Relaxed point defects in Ba6SbAs3O16 (R3m)

Each is one defect in a periodic cell, named by the atoms that it adds and removes. Nearby atoms may have rearranged, and its site needn't be the most stable one. Unless it was free, the lattice is the bulk crystal's, which may come from another functional.

One O vacancy (As9Ba18O47Sb3), relaxed in r2SCAN:
77
Lattice="0 10.1433 0 8.7844 -5.0717 0 -11.7125 -6.7622 -14.2181" pbc="T T T"
Ba -5.895 -6.754 -14.209
Ba -8.805 -1.656 -14.214
Ba -2.974 -1.668 -14.209
O -11.605 -3.46 -14.091
O -5.73 -3.438 -14.086
O -8.602 1.579 -14.105
As -8.749 -5.097 -12.659
As -2.891 -5.087 -12.653
As -5.82 -0.023 -12.63
O -4.293 -5.884 -12.119
O -8.757 -3.481 -12.136
O -2.893 -3.477 -12.11
O -7.218 -0.825 -12.097
O -1.364 -0.827 -12.125
O -5.832 1.59 -12.099
O -7.376 -5.886 -12.03
O -1.52 -5.883 -12.032
O -4.446 -0.813 -12.01
Ba -2.926 -8.449 -11.512
Ba -5.855 -3.405 -11.493
Ba -8.766 1.698 -11.501
Ba 0.015 -6.739 -9.89
Ba -2.938 -1.715 -9.888
Ba -5.851 3.376 -9.822
O -1.403 0.81 -9.392
O -7.432 -4.246 -9.264
O -4.318 -4.248 -9.31
O -0.038 -1.584 -9.263
O -7.267 0.792 -9.309
O -2.973 -6.651 -9.222
O -1.548 -4.248 -9.2
O -5.882 -1.607 -9.194
O -4.512 0.83 -9.217
As -2.95 -5.042 -8.67
As -5.896 0.005 -8.667
As -0.043 0.025 -8.726
O -0.262 -6.831 -7.405
O -2.997 -1.428 -7.403
O 2.576 -1.486 -7.332
Ba -2.781 1.606 -7.251
Ba 0.161 -3.273 -7.112
Ba 2.914 1.495 -7.112
O 2.771 -4.981 -6.977
O -0.19 0.112 -7.035
O -3.08 5.16 -6.98
Sb 3.177 -1.835 -5.537
Sb -2.99 -1.56 -5.545
Sb -0.144 3.37 -5.547
O -1.42 -2.404 -4.952
O 1.372 2.433 -4.954
O -3.196 0.192 -4.894
O 4.316 2.531 -4.932
O -1.764 2.671 -4.895
O -0.035 5.14 -4.932
O 1.517 -2.56 -4.85
O 2.978 -0.035 -4.849
Ba 0.237 -0.136 -4.395
Ba 2.803 -5.139 -4.34
Ba -2.932 5.213 -4.339
Ba 5.939 -3.429 -2.653
Ba 2.937 1.662 -2.694
Ba 0.029 6.771 -2.694
O 3.001 -3.318 -2.193
O -1.529 -0.891 -2.164
O 4.375 -0.939 -2.188
O 0.007 1.769 -2.166
O 1.412 4.155 -2.15
O 5.893 1.771 -2.149
O 4.481 4.148 -2.074
O -1.354 4.189 -2.078
O 1.59 -0.918 -2.044
As 3.002 -1.734 -1.568
As 0.029 3.36 -1.555
As 5.891 3.365 -1.549
O 5.989 -3.464 -0.092
O 3.058 1.595 -0.122
O 0.134 6.706 -0.116
